Relaxed crystal structures

HgO (R-3c), relaxed in r2SCAN+rVV10:
{"group": "R-3c", "cell": {"a": 6.804, "c": 16.533}, "sites": [["Hg", "18d", 0.5, 0, 0], ["O", "18e", 0.4047, 0, 0.25]]}

HgO (I41/acd), relaxed in r2SCAN+rVV10:
{"group": "I4_1/acd", "origin": 2, "cell": {"a": 9.401, "c": 6.493}, "sites": [["Hg", "16f", 0.1122, 0.3622, 0.125], ["O", "16e", 0.0279, 0, 0.25]]}

HgO (P3112), relaxed in r2SCAN+D4:
{"group": "P3_112", "cell": {"a": 3.59, "c": 9.203}, "sites": [["Hg", "3a", 0.1167, -0.1167, "1/3"], ["O", "3b", -0.243, 0.243, "5/6"]]}

HgO (P4122), relaxed in r2SCAN+D4:
{"group": "P4_122", "cell": {"a": 3.561, "c": 12.064}, "sites": [["Hg", "4a", 0, 0.3344, 0], ["O", "4c", -0.3719, -0.3719, 0.375]]}

HgO (C2/c), relaxed in r2SCAN+D4:
{"group": "C2/c", "cell": {"a": 3.555, "b": 6.39, "c": 5.938, "beta": 91.46}, "sites": [["Hg", "4c", 0.25, 0.25, 0], ["O", "4e", 0, 0.9178, 0.25]]}

HgO (R-3), relaxed in r2SCAN+rVV10:
{"group": "R-3", "cell": {"a": 9.491, "c": 8.601}, "sites": [["Hg", "18f", 0.4026, 0.1061, 0.0232], ["O", "18f", 0.1936, -0.196, 0.5168]]}

HgO (P3112), relaxed in r2SCAN+rVV10:
{"group": "P3_112", "cell": {"a": 3.553, "c": 9.199}, "sites": [["Hg", "3a", 0.1187, -0.1187, "1/3"], ["O", "3b", -0.2466, 0.2466, "5/6"]]}

HgO (Ibca), relaxed in r2SCAN+D4:
{"group": "Ibca", "cell": {"a": 6.786, "b": 6.927, "c": 11.667}, "sites": [["Hg", "16f", 0.1371, 0.0752, 0.1229], ["O", "8d", 0.25, 0.3997, 0], ["O", "8e", 0, 0.25, 0.2382]]}
